Relaxed structures: R-3m GeSb2Te4(0001) on P3121 BaZnO2(0001)

7 cells of GeSb2Te4(0001) on 4 of BaZnO2(0001), with [5-4-10] along [1-210]; the film is strained by +4.0% and +4.0% in the plane and −5.1% along its normal. The learned potential PET-MAD placed the film on the substrate, for up to three pairs of terminations. DFT then relaxed up to 6 Å on each side of the interface, with the rest of the substrate held and the rest of the film rigid, and the same atoms of each slab alone.

The interface (36 Ba, 14 Ge, 72 O, 28 Sb, 56 Te and 36 Zn atoms), relaxed in r2SCAN+rVV10:
242
Lattice="5.8628 10.1546 0 -11.7255 0 0 0 0 60.48" pbc="T T F"
Ba -6.415 4.642 7.878
Ba -0.553 4.642 7.878
O -5.385 2.327 7.951
O 0.477 2.327 7.951
Ba -9.993 0.103 8.11
Ba -4.131 0.103 8.11
O -5.236 8.069 8.49
O 0.627 8.069 8.49
O -8.251 3.701 8.945
O -2.388 3.701 8.945
Zn -9.966 3.035 9.206
Zn -4.104 3.035 9.206
Zn -6.797 8.237 9.413
Zn -0.934 8.237 9.413
O -2.216 9.53 9.798
O 3.646 9.53 9.798
O -5.186 4.419 10.101
O 0.677 4.419 10.101
Ba -6.918 1.912 10.249
Ba -1.055 1.912 10.249
Ba -3.898 6.718 10.322
Ba 1.965 6.718 10.322
O -10.102 1.456 10.522
O -4.239 1.456 10.522
O -7.175 6.75 10.631
O -1.312 6.75 10.631
Zn -6.461 5.138 11.411
Zn -0.598 5.138 11.411
Zn -3.387 10.129 11.372
Zn 2.476 10.129 11.372
O -7.215 3.641 12.347
O -1.353 3.641 12.347
O -4.194 8.636 12.254
O 1.669 8.636 12.254
Ba -3.972 3.332 12.499
Ba 1.891 3.332 12.499
Ba -6.831 8.448 12.633
Ba -0.968 8.448 12.633
O -7.955 0.65 12.768
O -2.092 0.65 12.768
O -5.05 5.743 12.798
O 0.812 5.743 12.798
Zn -7.078 2.105 13.648
Zn -1.215 2.105 13.648
Zn -4.147 7.182 13.648
Zn 1.716 7.182 13.648
O -5.354 2.146 14.487
O 0.509 2.146 14.487
O -2.423 7.223 14.487
O 3.44 7.223 14.487
Ba -9.698 0 14.765
Ba -3.835 0 14.765
Ba -6.767 5.077 14.765
Ba -0.904 5.077 14.765
O -8.285 2.932 15.044
O -2.423 2.932 15.044
O -5.354 8.009 15.044
O 0.509 8.009 15.044
Zn -4.147 2.972 15.882
Zn 1.716 2.972 15.882
Zn -1.215 8.05 15.882
Zn 4.647 8.05 15.882
O -5.044 4.445 16.721
O 0.819 4.445 16.721
O -2.112 9.522 16.721
O 3.75 9.522 16.721
Ba -6.876 1.756 16.999
Ba -1.014 1.756 16.999
Ba -3.945 6.833 16.999
Ba 1.918 6.833 16.999
O -10.122 1.513 17.277
O -4.259 1.513 17.277
O -7.19 6.591 17.277
O -1.328 6.591 17.277
Zn -9.295 0 18.116
Zn -3.432 0 18.116
Zn -6.364 5.077 18.116
Zn -0.501 5.077 18.116
O -7.19 3.564 18.954
O -1.328 3.564 18.954
O -4.259 8.641 18.954
O 1.604 8.641 18.954
Ba -3.945 3.322 19.233
Ba 1.918 3.322 19.233
Ba -1.014 8.399 19.233
Ba 4.849 8.399 19.233
O -7.975 0.632 19.511
O -2.112 0.632 19.511
O -5.044 5.71 19.511
O 0.819 5.71 19.511
Zn -7.078 2.105 20.349
Zn -1.215 2.105 20.349
Zn -4.147 7.182 20.349
Zn 1.716 7.182 20.349
O -5.354 2.146 21.188
O 0.509 2.146 21.188
O -2.423 7.223 21.188
O 3.44 7.223 21.188
Ba -9.698 0 21.466
Ba -3.835 0 21.466
Ba -6.767 5.077 21.466
Ba -0.904 5.077 21.466
O -8.285 2.932 21.745
O -2.423 2.932 21.745
O -5.354 8.009 21.745
O 0.509 8.009 21.745
Zn -10.01 2.964 22.577
Zn -4.149 2.976 22.578
Zn -1.213 8.047 22.598
Zn 4.647 8.05 22.57
O -2.109 9.505 23.437
O 3.751 9.513 23.398
O -5.051 4.39 23.485
O 0.786 4.389 23.456
Ba -3.95 6.803 23.627
Ba 1.931 6.806 23.639
Ba -6.86 1.742 23.662
Ba -0.99 1.754 23.66
O -7.167 6.571 23.948
O -10.074 1.531 24.016
O -4.26 1.517 23.99
O -1.334 6.576 23.983
Zn -9.243 0.04 24.924
Zn -3.454 0.026 24.87
Zn -0.533 5.147 24.958
Zn -6.412 5.183 25.016
O -4.269 8.64 25.583
O 1.747 8.561 25.618
O -7.072 3.506 25.695
O -1.234 3.528 25.733
Ba -3.962 3.434 25.849
Ba 1.998 3.508 25.787
Ba 4.874 8.536 25.821
Ba -0.862 8.457 25.931
O -2 0.755 25.973
O 0.956 5.792 26.027
O -7.772 0.697 26.094
O -4.861 5.775 26.067
Zn -3.914 7.21 26.798
Zn 1.978 7.093 26.907
Zn -7.023 2.113 27.006
Zn -1.22 2.123 26.961
O 3.787 6.565 27.236
O -2.221 7.036 27.595
Te -6.66 6.522 28.803
Te -2.159 5.457 28.948
Te -5.53 2.221 29.114
Te -3.098 9.471 29.246
Te -1.134 1.009 29.261
Te 2.093 3.654 29.305
Te 1.167 8.002 29.318
Sb -4.008 7.048 30.713
Sb -7.093 4.198 30.751
Sb 0.17 5.667 30.803
Sb -10.395 1.241 30.862
Sb -2.667 3.042 30.897
Sb 3.726 8.299 30.893
Sb -0.539 9.986 31.015
Te 2.95 6.128 32.713
Te -3.862 0.241 32.82
Te -7.907 1.758 32.773
Te -0.528 3.189 32.842
Te -4.619 4.643 32.807
Te -1.235 7.577 32.773
Te -5.487 9.005 32.807
Ge -1.286 0.787 34.412
Ge -5.473 2.238 34.412
Ge 2.064 3.689 34.412
Ge -2.123 5.14 34.412
Ge -6.311 6.59 34.412
Ge 1.227 8.041 34.412
Ge -2.961 9.491 34.412
Te -10.505 1.271 36.062
Te -2.968 2.721 36.062
Te -7.155 4.172 36.062
Te 0.383 5.622 36.062
Te -3.805 7.073 36.062
Te 3.733 8.524 36.062
Te -0.455 9.975 36.062
Sb -3.802 0.302 37.973
Sb -7.99 1.752 37.973
Sb -0.452 3.203 37.973
Sb -4.64 4.654 37.973
Sb 2.898 6.104 37.973
Sb -1.29 7.555 37.973
Sb -5.477 9.006 37.973
Te -1.294 0.789 39.585
Te -5.482 2.24 39.585
Te 2.056 3.69 39.585
Te -2.131 5.141 39.585
Te -6.319 6.592 39.585
Te 1.219 8.042 39.585
Te -2.969 9.493 39.585
Te -10.507 1.271 42.277
Te -2.969 2.721 42.277
Te -7.157 4.172 42.277
Te 0.381 5.623 42.277
Te -3.806 7.073 42.277
Te 3.731 8.524 42.277
Te -0.456 9.975 42.277
Sb -3.802 0.305 43.895
Sb -7.99 1.755 43.895
Sb -0.452 3.206 43.895
Sb -4.639 4.657 43.895
Sb 2.898 6.107 43.895
Sb -1.289 7.558 43.895
Sb -5.477 9.009 43.895
Te -1.292 0.787 45.81
Te -5.48 2.238 45.81
Te 2.058 3.689 45.81
Te -2.13 5.139 45.81
Te -6.318 6.59 45.81
Te 1.22 8.041 45.81
Te -2.967 9.491 45.81
Ge -10.499 1.271 47.466
Ge -2.961 2.722 47.466
Ge -7.148 4.172 47.466
Ge 0.389 5.623 47.466
Ge -3.798 7.074 47.466
Ge 3.74 8.524 47.466
Ge -0.448 9.975 47.466
Te -3.805 0.307 49.105
Te -7.993 1.758 49.105
Te -0.455 3.208 49.105
Te -4.643 4.659 49.105
Te 2.895 6.109 49.105
Te -1.293 7.56 49.105
Te -5.48 9.011 49.105
Sb -1.288 0.79 51.049
Sb -5.476 2.24 51.049
Sb 2.062 3.691 51.049
Sb -2.126 5.142 51.049
Sb -6.314 6.592 51.049
Sb 1.224 8.043 51.049
Sb -2.964 9.494 51.049
Te -10.509 1.274 52.665
Te -2.971 2.725 52.665
Te -7.159 4.175 52.665
Te 0.379 5.626 52.665
Te -3.809 7.077 52.665
Te 3.729 8.527 52.665
Te -0.458 9.978 52.665

The strained slab of R-3m GeSb2Te4(0001) alone (14 Ge, 28 Sb and 56 Te atoms), relaxed in r2SCAN+rVV10:
98
Lattice="5.8628 10.1546 0 -11.7255 0 0 0 0 38.4" pbc="T T F"
Te -1.321 0.818 7.481
Te -5.508 2.271 7.481
Te 2.026 3.722 7.479
Te -2.159 5.171 7.478
Te -6.346 6.619 7.478
Te 1.19 8.073 7.478
Te -2.996 9.523 7.481
Sb -10.525 1.309 9.098
Sb -2.988 2.754 9.094
Sb -7.178 4.206 9.093
Sb 0.361 5.66 9.094
Sb -3.828 7.105 9.094
Sb 3.712 8.559 9.095
Sb -0.481 10.009 9.094
Te -3.832 0.335 11.035
Te -8.023 1.789 11.037
Te -0.483 3.238 11.037
Te -4.674 4.689 11.033
Te 2.866 6.141 11.036
Te -1.322 7.592 11.036
Te -5.512 9.043 11.036
Ge -1.313 0.816 12.669
Ge -5.501 2.267 12.669
Ge 2.037 3.718 12.669
Ge -2.151 5.168 12.669
Ge -6.338 6.619 12.669
Ge 1.199 8.07 12.669
Ge -2.988 9.52 12.669
Te -10.533 1.3 14.319
Te -2.995 2.75 14.319
Te -7.183 4.201 14.319
Te 0.355 5.651 14.319
Te -3.833 7.102 14.319
Te 3.705 8.553 14.319
Te -0.483 10.003 14.319
Sb -3.83 0.331 16.23
Sb -8.017 1.781 16.23
Sb -0.479 3.232 16.23
Sb -4.667 4.683 16.23
Sb 2.871 6.133 16.23
Sb -1.317 7.584 16.23
Sb -5.505 9.034 16.23
Te -1.321 0.818 17.842
Te -5.509 2.268 17.842
Te 2.029 3.719 17.842
Te -2.159 5.17 17.842
Te -6.347 6.62 17.842
Te 1.191 8.071 17.842
Te -2.997 9.522 17.842
Te -10.534 1.3 20.534
Te -2.996 2.75 20.534
Te -7.184 4.201 20.534
Te 0.354 5.652 20.534
Te -3.834 7.102 20.534
Te 3.704 8.553 20.534
Te -0.484 10.004 20.534
Sb -3.829 0.334 22.152
Sb -8.017 1.784 22.152
Sb -0.479 3.235 22.152
Sb -4.667 4.686 22.152
Sb 2.871 6.136 22.152
Sb -1.317 7.587 22.152
Sb -5.505 9.038 22.152
Te -1.32 0.816 24.066
Te -5.508 2.267 24.066
Te 2.03 3.717 24.066
Te -2.158 5.168 24.066
Te -6.345 6.619 24.066
Te 1.193 8.069 24.066
Te -2.995 9.52 24.066
Ge -10.526 1.3 25.723
Ge -2.988 2.751 25.723
Ge -7.176 4.201 25.723
Ge 0.362 5.652 25.723
Ge -3.826 7.103 25.723
Ge 3.712 8.553 25.723
Ge -0.476 10.004 25.723
Te -3.833 0.336 27.362
Te -8.02 1.786 27.362
Te -0.483 3.237 27.362
Te -4.67 4.688 27.362
Te 2.868 6.138 27.362
Te -1.32 7.589 27.362
Te -5.508 9.04 27.362
Sb -1.316 0.819 29.306
Sb -5.504 2.269 29.306
Sb 2.034 3.72 29.306
Sb -2.153 5.171 29.306
Sb -6.341 6.621 29.306
Sb 1.197 8.072 29.306
Sb -2.991 9.523 29.306
Te -10.536 1.303 30.922
Te -2.998 2.754 30.922
Te -7.186 4.204 30.922
Te 0.352 5.655 30.922
Te -3.836 7.106 30.922
Te 3.702 8.556 30.922
Te -0.486 10.007 30.922

The interface (36 Ba, 14 Ge, 72 O, 28 Sb, 56 Te and 36 Zn atoms), relaxed in r2SCAN+rVV10:
242
Lattice="5.8628 10.1546 0 -11.7255 0 0 0 0 60.48" pbc="T T F"
Ba -9.472 0.129 7.431
Ba -3.609 0.129 7.431
O -8.395 2.409 7.696
O -2.532 2.409 7.696
O -5.052 8.397 8.024
O 0.81 8.397 8.024
Zn -9.686 3.201 8.634
Zn -3.824 3.201 8.634
Zn -6.651 8.2 8.836
Zn -0.788 8.2 8.836
O -2.132 9.442 9.303
O 3.73 9.442 9.303
O -4.899 4.343 9.52
O 0.964 4.343 9.52
Ba -6.843 1.852 9.644
Ba -0.98 1.852 9.644
Ba -3.837 6.802 9.622
Ba 2.026 6.802 9.622
O -10.193 1.399 9.791
O -4.331 1.399 9.791
O -7.076 6.717 10.021
O -1.214 6.717 10.021
Zn -6.311 5.117 10.725
Zn -0.448 5.117 10.725
Zn -3.455 10.13 10.701
Zn 2.407 10.13 10.701
O -7.169 3.622 11.608
O -1.306 3.622 11.608
O -4.213 8.645 11.633
O 1.649 8.645 11.633
Ba -9.804 3.298 11.893
Ba -3.941 3.298 11.893
Ba -0.989 8.479 11.978
Ba 4.873 8.479 11.978
O -8.015 0.707 12.088
O -2.153 0.707 12.088
O -5.001 5.687 12.189
O 0.862 5.687 12.189
Zn -7.078 2.105 12.992
Zn -1.215 2.105 12.992
Zn -4.147 7.182 12.992
Zn 1.716 7.182 12.992
O -5.354 2.146 13.83
O 0.509 2.146 13.83
O -2.423 7.223 13.83
O 3.44 7.223 13.83
Ba -9.698 0 14.109
Ba -3.835 0 14.109
Ba -6.767 5.077 14.109
Ba -0.904 5.077 14.109
O -8.285 2.932 14.387
O -2.423 2.932 14.387
O -5.354 8.009 14.387
O 0.509 8.009 14.387
Zn -4.147 2.972 15.226
Zn 1.716 2.972 15.226
Zn -1.215 8.05 15.226
Zn 4.647 8.05 15.226
O -5.044 4.445 16.064
O 0.819 4.445 16.064
O -2.112 9.522 16.064
O 3.75 9.522 16.064
Ba -6.876 1.756 16.342
Ba -1.014 1.756 16.342
Ba -3.945 6.833 16.342
Ba 1.918 6.833 16.342
O -10.122 1.513 16.621
O -4.259 1.513 16.621
O -7.19 6.591 16.621
O -1.328 6.591 16.621
Zn -9.295 0 17.459
Zn -3.432 0 17.459
Zn -6.364 5.077 17.459
Zn -0.501 5.077 17.459
O -7.19 3.564 18.298
O -1.328 3.564 18.298
O -4.259 8.641 18.298
O 1.604 8.641 18.298
Ba -3.945 3.322 18.576
Ba 1.918 3.322 18.576
Ba -1.014 8.399 18.576
Ba 4.849 8.399 18.576
O -7.975 0.632 18.855
O -2.112 0.632 18.855
O -5.044 5.71 18.855
O 0.819 5.71 18.855
Zn -7.078 2.105 19.693
Zn -1.215 2.105 19.693
Zn -4.147 7.182 19.693
Zn 1.716 7.182 19.693
O -5.354 2.146 20.532
O 0.509 2.146 20.532
O -2.423 7.223 20.532
O 3.44 7.223 20.532
Ba -9.698 0 20.81
Ba -3.835 0 20.81
Ba -6.767 5.077 20.81
Ba -0.904 5.077 20.81
O -8.285 2.932 21.088
O -2.423 2.932 21.088
O -5.354 8.009 21.088
O 0.509 8.009 21.088
Zn -10.007 2.938 21.941
Zn -4.144 2.949 21.938
Zn -1.198 8.038 21.948
Zn 4.652 8.082 21.93
O 0.794 4.348 22.843
O -5.052 4.402 22.794
O -2.104 9.501 22.766
O 3.747 9.543 22.754
Ba -6.869 1.751 22.999
Ba -1.028 1.757 23.033
Ba -3.939 6.793 22.952
Ba 1.955 6.766 22.961
O -10.13 1.441 23.328
O -1.297 6.536 23.3
O -7.142 6.609 23.27
O -4.233 1.513 23.354
Zn -6.407 5.078 24.145
Zn -0.469 5.096 24.243
Zn -3.418 10.102 24.21
Zn 2.43 10.148 24.245
O 1.603 8.555 24.883
O -7.347 3.622 24.965
O -4.136 8.503 24.956
Ba -3.802 3.379 25.248
Ba -9.816 3.164 25.281
O -1.109 3.564 25.266
Ba -0.986 8.431 25.307
Ba -6.747 8.459 25.287
O -7.908 0.734 25.428
O -1.97 0.727 25.405
O -5.116 5.762 25.552
O 0.916 5.762 25.566
Zn -3.814 6.984 26.14
Zn 2.117 7.132 26.098
Zn -6.731 1.86 26.181
Zn -1.009 1.893 26.395
O -2.147 6.695 26.784
O 3.743 6.983 26.862
O -5.361 2.642 26.996
Ba -6.748 4.91 27.331
Ba -0.546 5.087 27.528
O 0.348 2.39 27.555
Te -10.767 1.109 29.187
Te 2.796 9.383 29.591
Te -6.519 2.118 29.721
Te -2.588 3.363 29.67
Te 2.233 5.073 29.715
Te -1.482 8.187 29.66
Te -5.399 6.797 29.811
Sb -1.421 1.169 31.111
Sb -8.967 2.646 31.249
Sb 3.772 7.113 31.239
Sb -3.934 8.918 31.208
Sb 0.183 9.882 31.323
Sb -4.835 4.03 31.44
Sb -0.68 5.607 31.553
Te 0.197 3.221 33.247
Te -3.02 5.995 33.241
Te 1.029 7.432 33.195
Te -8.041 0.267 33.322
Te -3.926 1.757 33.273
Te -7.307 4.591 33.286
Te -6.403 8.968 33.301
Ge -10.639 0.748 34.877
Ge -6.451 2.199 34.877
Ge -2.264 3.649 34.877
Ge 1.924 5.1 34.877
Ge -5.614 6.55 34.877
Ge -1.426 8.001 34.877
Ge 2.762 9.452 34.877
Te -1.419 1.231 36.527
Te -8.957 2.682 36.527
Te -4.769 4.132 36.527
Te -0.582 5.583 36.527
Te 3.606 7.034 36.527
Te -3.932 8.484 36.527
Te 0.256 9.935 36.527
Sb -8.123 0.262 38.438
Sb -3.935 1.713 38.438
Sb 0.253 3.163 38.438
Sb -7.285 4.614 38.438
Sb -3.098 6.065 38.438
Sb 1.09 7.515 38.438
Sb -6.448 8.966 38.438
Te -10.631 0.749 40.05
Te -6.443 2.2 40.05
Te -2.256 3.651 40.05
Te 1.932 5.101 40.05
Te -5.606 6.552 40.05
Te -1.418 8.002 40.05
Te 2.77 9.453 40.05
Te -1.418 1.231 42.742
Te -8.956 2.682 42.742
Te -4.768 4.132 42.742
Te -0.581 5.583 42.742
Te 3.607 7.034 42.742
Te -3.931 8.484 42.742
Te 0.257 9.935 42.742
Sb -8.123 0.265 44.36
Sb -3.935 1.716 44.36
Sb 0.253 3.166 44.36
Sb -7.285 4.617 44.36
Sb -3.098 6.068 44.36
Sb 1.09 7.518 44.36
Sb -6.448 8.969 44.36
Te -10.632 0.748 46.275
Te -6.445 2.198 46.275
Te -2.257 3.649 46.275
Te 1.931 5.1 46.275
Te -5.607 6.55 46.275
Te -1.42 8.001 46.275
Te 2.768 9.452 46.275
Ge -1.426 1.231 47.931
Ge -8.964 2.682 47.931
Ge -4.776 4.133 47.931
Ge -0.589 5.583 47.931
Ge 3.599 7.034 47.931
Ge -3.939 8.485 47.931
Ge 0.249 9.935 47.931
Te -8.12 0.267 49.57
Te -3.932 1.718 49.57
Te 0.256 3.169 49.57
Te -7.282 4.619 49.57
Te -3.094 6.07 49.57
Te 1.093 7.521 49.57
Te -6.444 8.971 49.57
Sb -10.636 0.75 51.514
Sb -6.449 2.201 51.514
Sb -2.261 3.651 51.514
Sb 1.927 5.102 51.514
Sb -5.611 6.553 51.514
Sb -1.424 8.003 51.514
Sb 2.764 9.454 51.514
Te -1.416 1.234 53.13
Te -8.954 2.685 53.13
Te -4.766 4.136 53.13
Te -0.578 5.586 53.13
Te 3.609 7.037 53.13
Te -3.928 8.488 53.13
Te 0.259 9.938 53.13

The interface (36 Ba, 14 Ge, 72 O, 28 Sb, 56 Te and 36 Zn atoms), relaxed in r2SCAN+rVV10:
242
Lattice="5.8628 10.1546 0 -11.7255 0 0 0 0 60.48" pbc="T T F"
O -5.897 4.322 7.692
O -0.034 4.322 7.692
O -2.541 9.894 7.785
O 3.321 9.894 7.785
Zn -4.44 3.203 7.862
Zn 1.422 3.203 7.862
Zn -1.883 8.304 7.918
Zn 3.98 8.304 7.918
O -8.864 4.275 8.33
O -3.001 4.275 8.33
Ba -7.215 1.972 8.398
Ba -1.352 1.972 8.398
Ba -4.467 6.399 8.467
Ba 1.396 6.399 8.467
O -7.158 6.869 8.739
O -1.295 6.869 8.739
O -10.512 1.614 8.869
O -4.649 1.614 8.869
Zn -7.172 4.903 9.036
Zn -1.31 4.903 9.036
Zn -9.508 0.091 9.457
Zn -3.645 0.091 9.457
O -4.242 8.682 10.367
O 1.621 8.682 10.367
O -7.107 3.694 10.566
O -1.244 3.694 10.566
O -8.034 0.719 10.829
O -2.171 0.719 10.829
Ba -3.98 3.459 10.853
Ba 1.882 3.459 10.853
O -4.986 5.792 10.916
O 0.877 5.792 10.916
Ba -0.963 8.518 10.886
Ba 4.9 8.518 10.886
Zn -4.096 7.203 11.746
Zn 1.766 7.203 11.746
Zn -7.076 2.127 11.758
Zn -1.214 2.127 11.758
O -5.354 2.146 12.649
O 0.509 2.146 12.649
O -2.423 7.223 12.649
O 3.44 7.223 12.649
Ba -9.698 0 12.927
Ba -3.835 0 12.927
Ba -6.767 5.077 12.927
Ba -0.904 5.077 12.927
O -8.285 2.932 13.206
O -2.423 2.932 13.206
O -5.354 8.009 13.206
O 0.509 8.009 13.206
Zn -4.147 2.972 14.044
Zn 1.716 2.972 14.044
Zn -1.215 8.05 14.044
Zn 4.647 8.05 14.044
O -5.044 4.445 14.883
O 0.819 4.445 14.883
O -2.112 9.522 14.883
O 3.75 9.522 14.883
Ba -6.876 1.756 15.161
Ba -1.014 1.756 15.161
Ba -3.945 6.833 15.161
Ba 1.918 6.833 15.161
O -10.122 1.513 15.439
O -4.259 1.513 15.439
O -7.19 6.591 15.439
O -1.328 6.591 15.439
Zn -9.295 0 16.278
Zn -3.432 0 16.278
Zn -6.364 5.077 16.278
Zn -0.501 5.077 16.278
O -7.19 3.564 17.116
O -1.328 3.564 17.116
O -4.259 8.641 17.116
O 1.604 8.641 17.116
Ba -3.945 3.322 17.395
Ba 1.918 3.322 17.395
Ba -1.014 8.399 17.395
Ba 4.849 8.399 17.395
O -7.975 0.632 17.673
O -2.112 0.632 17.673
O -5.044 5.71 17.673
O 0.819 5.71 17.673
Zn -7.078 2.105 18.512
Zn -1.215 2.105 18.512
Zn -4.147 7.182 18.512
Zn 1.716 7.182 18.512
O -5.354 2.146 19.35
O 0.509 2.146 19.35
O -2.423 7.223 19.35
O 3.44 7.223 19.35
Ba -9.698 0 19.628
Ba -3.835 0 19.628
Ba -6.767 5.077 19.628
Ba -0.904 5.077 19.628
O -8.285 2.932 19.907
O -2.423 2.932 19.907
O -5.354 8.009 19.907
O 0.509 8.009 19.907
Zn -4.147 2.972 20.745
Zn 1.716 2.972 20.745
Zn -1.215 8.05 20.745
Zn 4.647 8.05 20.745
O -5.028 4.443 21.609
O 0.791 4.388 21.593
O -2.124 9.483 21.635
O 3.773 9.516 21.632
Ba -6.844 1.714 21.786
Ba -0.982 1.723 21.759
Ba -3.956 6.845 21.891
Ba 1.894 6.811 21.892
O -1.348 6.488 22.02
O -10.067 1.462 22.118
O -7.208 6.549 22.063
O -4.206 1.565 22.171
Zn -6.447 5.035 22.95
Zn -3.41 0.043 23.015
Zn -0.6 5.033 23.022
Zn -3.403 10.146 23.042
O -1.166 3.358 23.814
O -7.231 3.507 23.823
O 1.587 8.701 23.815
Ba 1.897 3.374 23.998
Ba -3.751 3.559 24.088
Ba -1.044 8.202 24.1
Ba -6.894 8.276 24.147
O -4.165 8.683 24.05
O 0.79 5.739 24.238
O -5.271 5.823 24.322
O -7.971 0.641 24.509
O -2.255 0.617 24.612
Zn -0.902 1.81 25.031
Zn -6.755 1.962 24.95
O -2.354 6.132 25.13
Zn -3.993 6.997 25.184
Zn 1.774 7.168 25.195
O 3.533 6.689 25.571
O 0.729 1.962 25.829
O -5.224 2.312 25.853
Ba 1.607 10.124 26.248
Ba -6.61 5.096 26.308
O 0.353 7.854 26.336
Ba -3.828 10.136 26.34
Ba -0.491 5.441 26.458
O -5.067 7.702 26.716
Te -5.34 7.565 28.739
Te -1.302 8.997 29.248
Te 2.158 6.034 29.34
Te -10.477 1.717 29.437
Te -6.311 3.124 29.416
Te -2.799 0.287 29.472
Te -2.17 4.619 29.465
Sb -3.06 7.111 30.792
Sb -7.025 5.599 30.888
Sb 5.564 9.793 30.947
Sb -8.003 1.174 30.976
Sb 1.342 8.46 31.023
Sb -3.732 2.675 31.134
Sb 0.485 4.215 31.095
Te -5.418 0.698 32.913
Te -1.28 2.223 32.942
Te -8.819 3.639 32.928
Te -4.611 5.097 32.925
Te -0.39 6.57 32.892
Te 3.733 7.995 32.897
Te -3.764 9.444 32.952
Ge -2.926 0.266 34.529
Ge -10.464 1.717 34.529
Ge -6.277 3.168 34.529
Ge -2.089 4.618 34.529
Ge 2.099 6.069 34.529
Ge -5.439 7.52 34.529
Ge -1.251 8.97 34.529
Te -7.949 1.227 36.178
Te -3.761 2.678 36.178
Te 0.427 4.129 36.178
Te -7.111 5.579 36.178
Te -2.923 7.03 36.178
Te 1.264 8.481 36.178
Te 5.452 9.931 36.178
Sb -5.439 0.746 38.09
Sb -1.251 2.196 38.09
Sb -8.789 3.647 38.09
Sb -4.601 5.098 38.09
Sb -0.414 6.548 38.09
Sb 3.774 7.999 38.09
Sb -3.764 9.45 38.09
Te -2.921 0.26 39.702
Te -10.459 1.711 39.702
Te -6.271 3.161 39.702
Te -2.084 4.612 39.702
Te 2.104 6.063 39.702
Te -5.434 7.513 39.702
Te -1.246 8.964 39.702
Te -7.948 1.226 42.394
Te -3.76 2.677 42.394
Te 0.428 4.128 42.394
Te -7.11 5.578 42.394
Te -2.923 7.029 42.394
Te 1.265 8.48 42.394
Te 5.453 9.93 42.394
Sb -5.437 0.747 44.011
Sb -1.249 2.198 44.011
Sb -8.787 3.648 44.011
Sb -4.599 5.099 44.011
Sb -0.411 6.55 44.011
Sb 3.776 8 44.011
Sb -3.761 9.451 44.011
Te -2.923 0.261 45.926
Te -10.461 1.711 45.926
Te -6.273 3.162 45.926
Te -2.086 4.612 45.926
Te 2.102 6.063 45.926
Te -5.436 7.514 45.926
Te -1.248 8.964 45.926
Ge -7.952 1.234 47.583
Ge -3.764 2.684 47.583
Ge 0.424 4.135 47.583
Ge -7.114 5.585 47.583
Ge -2.926 7.036 47.583
Ge 1.261 8.487 47.583
Ge 5.449 9.938 47.583
Te -5.433 0.746 49.222
Te -1.245 2.196 49.222
Te -8.783 3.647 49.222
Te -4.596 5.097 49.222
Te -0.408 6.548 49.222
Te 3.78 7.999 49.222
Te -3.758 9.449 49.222
Sb -2.923 0.265 51.166
Sb -10.461 1.716 51.166
Sb -6.273 3.167 51.166
Sb -2.085 4.617 51.166
Sb 2.102 6.068 51.166
Sb -5.436 7.519 51.166
Sb -1.248 8.969 51.166
Te -7.944 1.226 52.782
Te -3.756 2.677 52.782
Te 0.431 4.127 52.782
Te -7.106 5.578 52.782
Te -2.919 7.029 52.782
Te 1.269 8.479 52.782
Te 5.457 9.93 52.782
